Relaxed crystal structures

GaTi3N4 (R-3m), relaxed in r2SCAN:
{"group": "R-3m", "cell": {"a": 2.989, "c": 29.494}, "sites": [["Ga", "3a", 0, 0, 0], ["Ti", "3b", 0, 0, 0.5], ["Ti", "6c", 0, 0, 0.248], ["N", "6c", 0, 0, 0.1248], ["N", "6c", 0, 0, 0.3743]]}

GaTi3N4 (R3m), relaxed in r2SCAN:
{"group": "R3m", "cell": {"a": 3.033, "c": 30.305}, "sites": [["N", "3a", 0, 0, 0], ["Ti", "3a", 0, 0, 0.7169], ["N", "3a", 0, 0, 0.4191], ["Ti", "3a", 0, 0, 0.1255], ["N", "3a", 0, 0, 0.8333], ["Ti", "3a", 0, 0, 0.5401], ["N", "3a", 0, 0, 0.242], ["Ga", "3a", 0, 0, 0.3028]]}

GaTi3N4 (P3m1), no spin, relaxed in r2SCAN:
{"group": "P3m1", "cell": {"a": 3.033, "c": 20.071}, "sites": [["N", "1a", 0, 0, 0], ["Ti", "1b", "1/3", "2/3", 0.0786], ["N", "1c", "2/3", "1/3", 0.1325], ["Ti", "1a", 0, 0, 0.1918], ["N", "1b", "1/3", "2/3", 0.2541], ["Ti", "1c", "2/3", "1/3", 0.3154], ["N", "1a", 0, 0, 0.3747], ["Ti", "1b", "1/3", "2/3", 0.4349], ["N", "1c", "2/3", "1/3", 0.4954], ["Ti", "1a", 0, 0, 0.5562], ["N", "1b", "1/3", "2/3", 0.6163], ["Ti", "1c", "2/3", "1/3", 0.6782], ["N", "1a", 0, 0, 0.7305], ["Ga", "1a", 0, 0, 0.8234], ["N", "1c", "2/3", "1/3", 0.8626], ["Ga", "1c", "2/3", "1/3", 0.9561]]}

GaTi3N4 (P3m1), relaxed in r2SCAN:
{"group": "P3m1", "cell": {"a": 3.038, "c": 99.334}, "sites": [["N", "1a", 0, 0, 0], ["Ti", "1b", "1/3", "2/3", 0.0165], ["N", "1c", "2/3", "1/3", 0.0273], ["Ti", "1a", 0, 0, 0.0393], ["N", "1b", "1/3", "2/3", 0.0519], ["Ti", "1c", "2/3", "1/3", 0.0642], ["N", "1a", 0, 0, 0.0762], ["Ti", "1b", "1/3", "2/3", 0.0883], ["N", "1c", "2/3", "1/3", 0.1006], ["Ti", "1a", 0, 0, 0.1128], ["N", "1b", "1/3", "2/3", 0.1249], ["Ti", "1c", "2/3", "1/3", 0.1371], ["N", "1a", 0, 0, 0.1493], ["Ti", "1b", "1/3", "2/3", 0.1615], ["N", "1c", "2/3", "1/3", 0.1736], ["Ti", "1a", 0, 0, 0.1858], ["N", "1b", "1/3", "2/3", 0.198], ["Ti", "1c", "2/3", "1/3", 0.2102], ["N", "1a", 0, 0, 0.2223], ["Ti", "1b", "1/3", "2/3", 0.2345], ["N", "1c", "2/3", "1/3", 0.2467], ["Ti", "1a", 0, 0, 0.2589], ["N", "1b", "1/3", "2/3", 0.271], ["Ti", "1c", "2/3", "1/3", 0.2832], ["N", "1a", 0, 0, 0.2954], ["Ti", "1b", "1/3", "2/3", 0.3076], ["N", "1c", "2/3", "1/3", 0.3197], ["Ti", "1a", 0, 0, 0.3319], ["N", "1b", "1/3", "2/3", 0.3441], ["Ti", "1c", "2/3", "1/3", 0.3563], ["N", "1a", 0, 0, 0.3684], ["Ti", "1b", "1/3", "2/3", 0.3806], ["N", "1c", "2/3", "1/3", 0.3928], ["Ti", "1a", 0, 0, 0.405], ["N", "1b", "1/3", "2/3", 0.4171], ["Ti", "1c", "2/3", "1/3", 0.4293], ["N", "1a", 0, 0, 0.4415], ["Ti", "1b", "1/3", "2/3", 0.4536], ["N", "1c", "2/3", "1/3", 0.4658], ["Ti", "1a", 0, 0, 0.478], ["N", "1b", "1/3", "2/3", 0.4902], ["Ti", "1c", "2/3", "1/3", 0.5024], ["N", "1a", 0, 0, 0.5145], ["Ti", "1b", "1/3", "2/3", 0.5267], ["N", "1c", "2/3", "1/3", 0.5389], ["Ti", "1a", 0, 0, 0.5511], ["N", "1b", "1/3", "2/3", 0.5632], ["Ti", "1c", "2/3", "1/3", 0.5754], ["N", "1a", 0, 0, 0.5876], ["Ti", "1b", "1/3", "2/3", 0.5998], ["N", "1c", "2/3", "1/3", 0.6119], ["Ti", "1a", 0, 0, 0.6241], ["N", "1b", "1/3", "2/3", 0.6363], ["Ti", "1c", "2/3", "1/3", 0.6485], ["N", "1a", 0, 0, 0.6606], ["Ti", "1b", "1/3", "2/3", 0.6728], ["N", "1c", "2/3", "1/3", 0.6849], ["Ti", "1a", 0, 0, 0.6971], ["N", "1b", "1/3", "2/3", 0.7093], ["Ti", "1c", "2/3", "1/3", 0.7221], ["N", "1a", 0, 0, 0.7322], ["Ga", "1a", 0, 0, 0.7514], ["N", "1c", "2/3", "1/3", 0.7588], ["Ga", "1c", "2/3", "1/3", 0.7781], ["N", "1a", 0, 0, 0.7855], ["Ga", "1a", 0, 0, 0.8048], ["N", "1c", "2/3", "1/3", 0.8122], ["Ga", "1c", "2/3", "1/3", 0.8315], ["N", "1a", 0, 0, 0.8389], ["Ga", "1a", 0, 0, 0.8582], ["N", "1c", "2/3", "1/3", 0.8656], ["Ga", "1c", "2/3", "1/3", 0.8849], ["N", "1a", 0, 0, 0.8922], ["Ga", "1a", 0, 0, 0.9115], ["N", "1c", "2/3", "1/3", 0.9189], ["Ga", "1c", "2/3", "1/3", 0.9382], ["N", "1a", 0, 0, 0.9456], ["Ga", "1a", 0, 0, 0.9649], ["N", "1c", "2/3", "1/3", 0.9723], ["Ga", "1c", "2/3", "1/3", 0.9917]]}

GaTi3N4 (P3m1), relaxed in r2SCAN:
{"group": "P3m1", "cell": {"a": 3.049, "c": 20.326}, "sites": [["N", "1b", "1/3", "2/3", 0], ["Ti", "1b", "1/3", "2/3", 0.0979], ["N", "1c", "2/3", "1/3", 0.1507], ["Ti", "1a", 0, 0, 0.2119], ["N", "1b", "1/3", "2/3", 0.2716], ["Ti", "1c", "2/3", "1/3", 0.3312], ["N", "1a", 0, 0, 0.3902], ["Ti", "1b", "1/3", "2/3", 0.45], ["N", "1c", "2/3", "1/3", 0.5089], ["Ti", "1a", 0, 0, 0.5683], ["N", "1b", "1/3", "2/3", 0.6279], ["Ti", "1c", "2/3", "1/3", 0.69], ["N", "1a", 0, 0, 0.7397], ["Ga", "1a", 0, 0, 0.8333], ["N", "1c", "2/3", "1/3", 0.8694], ["Ga", "1c", "2/3", "1/3", 0.9637]]}

GaTi3N4 (R-3m), relaxed in r2SCAN:
{"group": "R-3m", "cell": {"a": 3.021, "c": 61.388}, "sites": [["N", "3a", 0, 0, 0], ["Ga", "6c", 0, 0, 0.3532], ["N", "6c", 0, 0, 0.3833], ["Ti", "6c", 0, 0, 0.7343], ["N", "6c", 0, 0, 0.0877], ["Ti", "6c", 0, 0, 0.4404], ["N", "6c", 0, 0, 0.7938], ["Ti", "6c", 0, 0, 0.1471], ["N", "3b", 0, 0, 0.5]]}

GaTi3N4 (Pm), relaxed in r2SCAN:
{"group": "Pm", "cell": {"a": 2.98, "b": 2.977, "c": 19.137, "beta": 92.18}, "sites": [["Ti", "1a", 0, 0, 0.992], ["N", "1b", 0.5057, 0.5, 0.0139], ["Ti", "1b", 0.5314, 0.5, 0.1187], ["N", "1a", 0.0322, 0, 0.1224], ["Ti", "1a", 0.0595, 0, 0.2342], ["N", "1b", 0.5592, 0.5, 0.2329], ["Ti", "1b", 0.5863, 0.5, 0.3433], ["N", "1a", 0.0866, 0, 0.345], ["Ti", "1a", 0.115, 0, 0.457], ["N", "1b", 0.6146, 0.5, 0.4575], ["Ti", "1b", 0.6436, 0.5, 0.5694], ["N", "1a", 0.1385, 0, 0.5631], ["Ga", "1a", 0.5108, 0, 0.7116], ["N", "1b", 0.4511, 0.5, 0.7752], ["Ga", "1b", 0.9708, 0.5, 0.8395], ["N", "1a", 0.9779, 0, 0.899]]}

MgGaTi6N8 (P4mm), no spin, relaxed in r2SCAN:
{"group": "P4mm", "cell": {"a": 2.988, "c": 17.053}, "sites": [["Mg", "1a", 0, 0, 0], ["Ga", "1b", 0.5, 0.5, 0.1161], ["Ti", "1a", 0, 0, 0.252], ["Ti", "1a", 0, 0, 0.4998], ["Ti", "1a", 0, 0, 0.7481], ["Ti", "1b", 0.5, 0.5, 0.376], ["Ti", "1b", 0.5, 0.5, 0.6257], ["Ti", "1b", 0.5, 0.5, 0.8808], ["N", "1a", 0, 0, 0.128], ["N", "1a", 0, 0, 0.3758], ["N", "1a", 0, 0, 0.624], ["N", "1a", 0, 0, 0.8716], ["N", "1b", 0.5, 0.5, 0.2504], ["N", "1b", 0.5, 0.5, 0.5006], ["N", "1b", 0.5, 0.5, 0.7507], ["N", "1b", 0.5, 0.5, 0.9951]]}

GaTi3N4 (I4/mmm), relaxed in r2SCAN:
{"group": "I4/mmm", "cell": {"a": 4.233, "c": 8.511}, "sites": [["Ga", "2a", 0, 0, 0], ["Ti", "2b", 0, 0, 0.5], ["Ti", "4d", 0, 0.5, 0.25], ["N", "4c", 0, 0.5, 0], ["N", "4e", 0, 0, 0.2408]]}

GaTi3N4 (R3m), relaxed in r2SCAN:
{"group": "R3m", "cell": {"a": 3.024, "c": 60.493}, "sites": [["N", "3a", 0, 0, 0], ["Ti", "3a", 0, 0, 0.6928], ["N", "3a", 0, 0, 0.0457], ["Ti", "3a", 0, 0, 0.3991], ["N", "3a", 0, 0, 0.7523], ["Ti", "3a", 0, 0, 0.1062], ["N", "3a", 0, 0, 0.4594], ["Ti", "3a", 0, 0, 0.8126], ["N", "3a", 0, 0, 0.166], ["Ti", "3a", 0, 0, 0.5196], ["N", "3a", 0, 0, 0.8729], ["Ti", "3a", 0, 0, 0.2268], ["N", "3a", 0, 0, 0.5774], ["Ga", "3a", 0, 0, 0.6083], ["N", "3a", 0, 0, 0.2879], ["Ga", "3a", 0, 0, 0.319]]}

GaTi3N4 (P-6m2), relaxed in r2SCAN:
{"group": "P-6m2", "cell": {"a": 3.029, "c": 50.752}, "sites": [["Ga", "1a", 0, 0, 0], ["Ga", "2h", "1/3", "2/3", 0.1054], ["Ga", "2i", "2/3", "1/3", 0.053], ["Ti", "1d", "1/3", "2/3", 0.5], ["Ti", "2g", 0, 0, 0.26], ["Ti", "2g", 0, 0, 0.4033], ["Ti", "2h", "1/3", "2/3", 0.2126], ["Ti", "2h", "1/3", "2/3", 0.3558], ["Ti", "2i", "2/3", "1/3", 0.1632], ["Ti", "2i", "2/3", "1/3", 0.3079], ["Ti", "2i", "2/3", "1/3", 0.4514], ["N", "2g", 0, 0, 0.0395], ["N", "2g", 0, 0, 0.1885], ["N", "2g", 0, 0, 0.3318], ["N", "2g", 0, 0, 0.4745], ["N", "2h", "1/3", "2/3", 0.1437], ["N", "2h", "1/3", "2/3", 0.284], ["N", "2h", "1/3", "2/3", 0.4275], ["N", "2i", "2/3", "1/3", 0.0916], ["N", "2i", "2/3", "1/3", 0.2364], ["N", "2i", "2/3", "1/3", 0.3795]]}
